Relaxed structures from a DFT study of C on Ge's site next to N on Ge's site in Ge (Fd-3m); at the measured lattice

They can include metastable forms, forms that only their symmetry keeps from distorting, and reference structures, such as a clean host or a free molecule. Many lattices were held, and may come from another functional. Learned potentials proposed many of the starting structures, and made any amorphous part.

A supercell with the defect (1 C and 439 Ge atoms), relaxed in r2SCAN:
440
Lattice="-14.1427 8.4867 16.9735 -8.4855 -16.9732 -14.1446 5.6571 -5.6578 22.6313" pbc="T T T"
Ge -7.778 -13.434 -10.609
Ge -12.019 -14.848 -9.197
Ge -7.778 -16.267 -7.78
Ge -10.605 -13.423 -7.792
Ge -6.364 -17.68 -6.364
Ge -9.19 -14.846 -6.37
Ge -12.021 -12.019 -6.368
Ge -6.363 -12.023 -6.365
Ge -13.436 -13.435 -4.953
Ge -7.779 -13.435 -4.95
Ge -10.608 -10.607 -4.952
Ge -4.952 -10.606 -4.952
Ge -12.023 -14.85 -3.535
Ge -6.366 -14.851 -3.535
Ge -14.847 -12.022 -3.534
Ge -9.194 -12.022 -3.535
Ge -12.02 -9.193 -3.535
Ge -6.366 -9.193 -3.535
Ge -3.538 -6.365 -3.536
Ge -7.78 -16.265 -2.12
Ge -10.607 -13.438 -2.122
Ge -4.952 -13.437 -2.122
Ge -13.432 -10.608 -2.117
Ge -7.778 -10.61 -2.121
Ge -10.607 -7.78 -2.119
Ge -4.95 -7.782 -2.121
Ge -2.122 -4.953 -2.122
Ge -6.363 -17.68 -0.705
Ge -9.19 -14.849 -0.705
Ge -12.012 -12.023 -0.698
Ge -6.361 -12.022 -0.706
Ge -14.852 -9.193 -0.706
Ge -9.19 -9.195 -0.703
Ge -3.533 -9.195 -0.705
Ge -6.362 -6.367 -0.703
Ge -3.535 -3.543 -0.698
Ge -10.604 -16.266 0.706
Ge -4.948 -16.264 0.709
Ge -13.436 -13.437 0.706
Ge -7.775 -13.435 0.709
Ge -16.267 -10.609 0.707
Ge -10.592 -10.61 0.723
Ge -4.946 -10.611 0.71
Ge -13.44 -7.776 0.707
Ge -7.775 -7.783 0.712
Ge -2.121 -7.782 0.71
Ge -10.608 -4.952 0.708
Ge -4.947 -4.967 0.722
Ge -2.122 -2.122 0.706
Ge -9.191 -17.683 2.12
Ge -12.02 -14.851 2.121
Ge -6.364 -14.853 2.122
Ge -14.849 -12.021 2.123
Ge -3.535 -12.025 2.13
Ge -17.676 -9.193 2.122
Ge -12.019 -9.192 2.124
Ge -6.36 -9.2 2.13
Ge -14.854 -6.357 2.122
Ge -9.19 -6.365 2.123
Ge -6.362 -3.539 2.124
Ge -0.708 -3.538 2.122
Ge -3.535 -0.706 2.123
Ge -9.164 -12.021 2.152
Ge -3.537 -6.394 2.151
Ge -4.948 -19.093 3.538
Ge -7.781 -16.267 3.535
Ge -10.605 -13.437 3.537
Ge -4.957 -13.439 3.54
Ge -19.09 -10.609 3.536
Ge -13.433 -10.609 3.536
Ge -2.121 -10.605 3.54
Ge -21.922 -7.779 3.535
Ge -16.262 -7.779 3.536
Ge -10.601 -7.781 3.538
Ge -13.432 -4.951 3.536
Ge -7.775 -4.956 3.538
Ge -2.123 -4.954 3.537
Ge -10.603 -2.123 3.536
Ge -4.948 -2.123 3.536
Ge -2.119 0.708 3.535
Ge -7.73 -10.612 3.584
Ge -4.948 -7.828 3.582
Ge -20.506 -9.194 4.95
Ge -17.678 -6.364 4.949
Ge -14.85 -3.536 4.948
Ge -6.362 -0.708 4.95
Ge -3.534 -20.507 4.952
Ge -6.363 -17.681 4.951
Ge -9.193 -14.85 4.951
Ge -3.546 -14.78 5.021
Ge -17.677 -12.024 4.951
Ge -12.018 -12.023 4.952
Ge -6.294 -12.029 5.022
Ge -3.53 -9.265 5.021
Ge -14.848 -9.195 4.95
Ge -9.182 -9.198 4.954
Ge -12.017 -6.368 4.952
Ge -6.359 -6.374 4.955
Ge -0.708 -6.365 4.951
Ge -9.189 -3.539 4.951
Ge -3.535 -3.539 4.953
Ge -0.706 -0.708 4.951
Ge -10.605 -16.265 6.364
Ge -4.954 -16.261 6.362
Ge -13.435 -13.438 6.365
Ge -7.773 -13.441 6.361
Ge -16.265 -10.608 6.364
Ge -10.602 -10.611 6.366
Ge -19.094 -7.778 6.364
Ge -13.436 -7.78 6.365
Ge -7.733 -7.827 6.369
Ge -2.119 -7.786 6.361
Ge -16.264 -4.95 6.364
Ge -10.592 -4.964 6.366
Ge -4.948 -4.957 6.367
Ge 0.704 -4.954 6.366
Ge -13.433 -2.125 6.363
Ge -7.778 -2.121 6.365
Ge -2.121 -2.123 6.365
Ge -4.95 0.709 6.363
Ge -2.322 -13.239 6.563
Ge -4.753 -10.806 6.565
Ge -9.164 -17.651 7.783
Ge -3.538 -17.672 7.781
Ge -12.019 -14.851 7.781
Ge -6.293 -14.781 7.772
Ge -14.848 -12.023 7.78
Ge -9.184 -12.023 7.779
C -3.535 -12.023 7.781
Ge -6.296 -9.264 7.79
Ge -0.778 -9.264 7.772
Ge -17.678 -9.192 7.78
Ge -12.018 -9.195 7.779
Ge -20.507 -6.364 7.78
Ge -14.85 -6.364 7.78
Ge -9.165 -6.392 7.779
Ge -3.534 -6.375 7.78
Ge -17.677 -3.537 7.78
Ge -12.014 -3.543 7.779
Ge -6.361 -3.538 7.779
Ge -0.707 -3.538 7.781
Ge -14.848 -0.709 7.78
Ge -9.193 -0.706 7.78
Ge -3.534 -0.707 7.78
Ge -6.364 2.123 7.78
Ge -4.751 -13.239 8.995
Ge -2.32 -10.807 8.995
Ge -4.951 -19.091 9.192
Ge -2.121 -16.262 9.198
Ge -7.732 -16.216 9.191
Ge -10.603 -13.435 9.192
Ge -19.094 -10.608 9.193
Ge -13.436 -10.607 9.194
Ge -7.775 -10.606 9.199
Ge -16.265 -7.778 9.194
Ge -10.606 -7.78 9.194
Ge -4.953 -7.785 9.198
Ge 0.659 -7.827 9.189
Ge -19.092 -4.952 9.194
Ge -13.436 -4.95 9.193
Ge -7.778 -4.952 9.193
Ge -2.124 -4.954 9.192
Ge -16.264 -2.123 9.194
Ge -10.608 -2.121 9.193
Ge -4.951 -2.12 9.194
Ge 0.706 -2.122 9.194
Ge -13.436 0.706 9.193
Ge -7.779 0.708 9.193
Ge -2.123 0.712 9.19
Ge -3.526 -14.781 10.54
Ge -6.294 -12.016 10.538
Ge -0.779 -12.032 10.539
Ge -3.543 -9.266 10.539
Ge -3.535 -20.506 10.608
Ge -6.357 -17.668 10.604
Ge -9.183 -14.845 10.606
Ge -17.687 -12.03 10.609
Ge -12.022 -12.023 10.607
Ge -14.853 -9.195 10.608
Ge -9.195 -9.194 10.61
Ge -17.678 -6.365 10.609
Ge -12.022 -6.365 10.608
Ge -6.367 -6.366 10.61
Ge -0.713 -6.375 10.605
Ge -14.849 -3.536 10.609
Ge -9.194 -3.538 10.608
Ge -3.538 -3.538 10.608
Ge 2.12 -3.539 10.609
Ge -17.677 -0.706 10.608
Ge -12.021 -0.707 10.609
Ge -6.366 -0.707 10.609
Ge -0.709 -0.705 10.608
Ge -14.856 2.121 10.602
Ge -9.192 2.122 10.609
Ge -7.773 -19.087 12.019
Ge -10.602 -16.264 12.019
Ge -4.944 -16.219 11.977
Ge -13.437 -13.438 12.022
Ge -7.732 -13.433 11.976
Ge -2.117 -13.442 12.018
Ge -16.268 -10.613 12.023
Ge -10.607 -10.609 12.021
Ge -4.955 -10.606 12.016
Ge 0.658 -10.613 11.976
Ge -19.093 -7.779 12.024
Ge -13.436 -7.782 12.022
Ge -7.781 -7.78 12.024
Ge -2.127 -7.827 11.976
Ge -16.264 -4.95 12.023
Ge -10.608 -4.952 12.022
Ge -4.953 -4.955 12.021
Ge 0.703 -4.957 12.019
Ge -13.436 -2.122 12.024
Ge -7.779 -2.124 12.022
Ge -2.124 -2.122 12.02
Ge -16.266 0.708 12.023
Ge -10.607 0.707 12.024
Ge -4.951 0.706 12.022
Ge -13.441 3.538 12.019
Ge -7.779 3.536 12.024
Ge -9.191 -17.68 13.435
Ge -3.537 -17.654 13.412
Ge -0.705 -14.853 13.437
Ge -12.017 -14.85 13.436
Ge -6.36 -14.847 13.428
Ge -14.847 -12.023 13.438
Ge -9.166 -12.023 13.41
Ge -3.536 -12.023 13.429
Ge -17.678 -9.193 13.439
Ge -12.018 -9.194 13.439
Ge -6.364 -9.193 13.438
Ge -0.713 -9.198 13.429
Ge -14.848 -6.365 13.439
Ge -9.191 -6.365 13.439
Ge -3.535 -6.392 13.409
Ge 2.121 -6.367 13.435
Ge -17.681 -3.535 13.437
Ge -12.02 -3.536 13.439
Ge -6.362 -3.537 13.439
Ge -0.708 -3.539 13.435
Ge -14.852 -0.707 13.438
Ge -9.191 -0.707 13.439
Ge -3.532 -0.707 13.437
Ge -12.026 2.121 13.437
Ge -6.363 2.122 13.439
Ge -9.195 4.95 13.438
Ge -7.777 -16.263 14.844
Ge -2.122 -16.264 14.849
Ge -10.592 -13.434 14.837
Ge -4.949 -13.436 14.847
Ge 0.704 -13.437 14.849
Ge -7.776 -10.61 14.849
Ge -2.124 -10.611 14.848
Ge -4.949 -7.782 14.849
Ge 0.704 -7.783 14.845
Ge -2.124 -4.967 14.838
Ge 0.708 -2.125 14.85
Ge -16.264 -13.434 14.854
Ge -19.094 -10.61 14.851
Ge -13.435 -10.607 14.852
Ge -16.265 -7.779 14.851
Ge -10.606 -7.779 14.853
Ge -13.437 -4.951 14.851
Ge -7.78 -4.951 14.855
Ge -16.267 -2.122 14.852
Ge -10.608 -2.122 14.851
Ge -4.947 -2.122 14.85
Ge -13.439 0.706 14.853
Ge -7.779 0.707 14.85
Ge -10.611 3.536 14.851
Ge -13.436 6.363 14.851
Ge -14.849 -14.853 16.265
Ge -9.189 -14.851 16.263
Ge -3.536 -14.849 16.265
Ge -17.678 -12.016 16.274
Ge -12.014 -12.023 16.259
Ge -6.361 -12.024 16.265
Ge -0.708 -12.021 16.265
Ge -14.851 -9.192 16.27
Ge -9.192 -9.196 16.265
Ge -3.534 -9.196 16.266
Ge 2.119 -9.194 16.264
Ge -17.678 -6.363 16.267
Ge -12.024 -6.365 16.27
Ge -6.363 -6.367 16.266
Ge -0.706 -6.368 16.264
Ge -14.85 -3.535 16.268
Ge -9.2 -3.537 16.274
Ge -3.536 -3.544 16.259
Ge 2.125 -3.536 16.267
Ge -12.021 -0.708 16.268
Ge -6.363 -0.708 16.265
Ge -14.849 2.121 16.269
Ge -9.193 2.122 16.267
Ge -12.019 4.95 16.267
Ge -10.605 -16.266 17.68
Ge -13.433 -13.435 17.676
Ge -7.777 -13.438 17.68
Ge -2.123 -13.436 17.68
Ge -16.268 -10.592 17.695
Ge -10.609 -10.607 17.681
Ge -4.95 -10.61 17.681
Ge 0.705 -10.608 17.68
Ge -13.44 -7.776 17.687
Ge -7.781 -7.779 17.681
Ge -2.121 -7.781 17.68
Ge 3.534 -7.779 17.679
Ge -4.952 -4.951 17.68
Ge 0.708 -4.952 17.68
Ge -16.265 -4.948 17.683
Ge -10.624 -4.948 17.695
Ge -13.436 -2.123 17.683
Ge -7.779 -2.122 17.68
Ge -2.122 -2.126 17.676
Ge -10.606 0.706 17.68
Ge -4.95 0.708 17.68
Ge -13.434 3.535 17.681
Ge -7.777 3.535 17.68
Ge -12.02 -14.851 19.096
Ge -14.849 -12.018 19.096
Ge -9.191 -12.022 19.095
Ge -3.535 -12.023 19.097
Ge -17.676 -9.165 19.124
Ge -12.023 -9.192 19.097
Ge -6.363 -9.194 19.096
Ge -0.706 -9.195 19.097
Ge -14.855 -6.36 19.105
Ge -9.197 -6.363 19.098
Ge -3.534 -6.365 19.096
Ge 2.122 -6.367 19.097
Ge -12.052 -3.539 19.126
Ge -6.364 -3.535 19.096
Ge -0.706 -3.535 19.097
Ge -14.849 -0.709 19.096
Ge -9.193 -0.71 19.096
Ge -3.535 -0.708 19.094
Ge -12.02 2.12 19.095
Ge -6.364 2.121 19.096
Ge -16.264 -13.436 20.509
Ge -10.608 -13.434 20.51
Ge -13.441 -10.602 20.513
Ge -7.781 -10.606 20.51
Ge -2.121 -10.609 20.512
Ge -10.615 -7.776 20.512
Ge -4.95 -7.778 20.511
Ge 0.707 -7.783 20.515
Ge 3.536 -4.951 20.51
Ge -7.781 -4.949 20.51
Ge -2.122 -4.949 20.51
Ge -10.611 -2.124 20.511
Ge -4.951 -2.12 20.509
Ge 0.708 -2.118 20.511
Ge -13.436 0.708 20.509
Ge -7.78 0.705 20.51
Ge -10.609 3.536 20.51
Ge -13.436 6.364 20.509
Ge -16.269 -7.731 20.557
Ge -13.487 -4.946 20.558
Ge -14.851 -14.85 21.925
Ge -12.023 -12.02 21.926
Ge -6.366 -12.022 21.925
Ge -14.855 -9.182 21.929
Ge -9.195 -9.191 21.926
Ge -3.538 -9.195 21.926
Ge -12.031 -6.358 21.929
Ge -6.364 -6.362 21.925
Ge -0.709 -6.365 21.926
Ge 4.951 -6.365 21.925
Ge -9.194 -3.536 21.927
Ge -3.53 -3.527 21.926
Ge 2.121 -3.535 21.925
Ge -12.02 -0.707 21.925
Ge -6.364 -0.707 21.925
Ge -9.193 2.121 21.927
Ge -12.022 4.95 21.926
Ge -14.922 -3.526 21.997
Ge -13.436 -13.437 23.338
Ge -16.266 -10.604 23.341
Ge -10.622 -10.593 23.34
Ge -7.779 -7.779 23.339
Ge -2.123 -7.783 23.339
Ge -13.483 -7.731 23.342
Ge -10.611 -4.948 23.342
Ge -4.946 -4.948 23.339
Ge 0.705 -4.95 23.338
Ge -13.441 -2.117 23.335
Ge -7.779 -2.122 23.34
Ge -2.106 -2.106 23.337
Ge -10.61 0.705 23.34
Ge -4.95 0.708 23.339
Ge -7.78 3.537 23.339
Ge -14.85 -12.021 24.754
Ge -12.049 -9.167 24.751
Ge -6.36 -9.193 24.753
Ge -9.194 -6.363 24.754
Ge -3.531 -6.365 24.754
Ge -14.922 -6.296 24.762
Ge -12.031 -3.536 24.755
Ge -6.363 -3.535 24.755
Ge -0.702 -3.531 24.753
Ge -9.196 -0.71 24.755
Ge -3.533 -0.705 24.754
Ge -12.047 2.094 24.755
Ge -6.367 2.121 24.754
Ge -13.438 -10.606 26.166
Ge -10.611 -7.778 26.165
Ge -13.443 -4.955 26.171
Ge -7.779 -4.951 26.166
Ge -2.118 -4.948 26.166
Ge -10.613 -2.125 26.166
Ge -4.949 -2.122 26.166
Ge -7.782 0.707 26.168
Ge -10.622 3.52 26.166
Ge -14.849 -9.192 27.583
Ge -12.021 -6.364 27.583
Ge -6.363 -6.366 27.58
Ge -9.193 -3.535 27.581
Ge -3.535 -3.536 27.581
Ge -12.032 -0.713 27.577
Ge -6.363 -0.705 27.582
Ge -9.195 2.121 27.584
Ge -13.433 -7.78 28.996
Ge -10.608 -4.951 28.995
Ge -4.95 -4.95 28.995
Ge -7.777 -2.123 28.995
Ge -2.121 -2.121 28.995
Ge -10.613 0.702 28.992
Ge -4.946 0.708 28.995
Ge -12.049 -3.535 30.384
Ge -6.363 -3.537 30.411
Ge -9.195 -0.71 30.408
Ge -3.533 -0.708 30.411
Ge -10.623 -2.124 31.811
Ge -4.95 -2.123 31.825
Ge -7.782 0.706 31.824
Ge -10.609 3.535 31.824
Ge -6.363 -0.707 33.24
Ge -9.193 2.123 33.24
Ge -4.951 0.709 34.654
Ge -9.195 -0.706 36.069
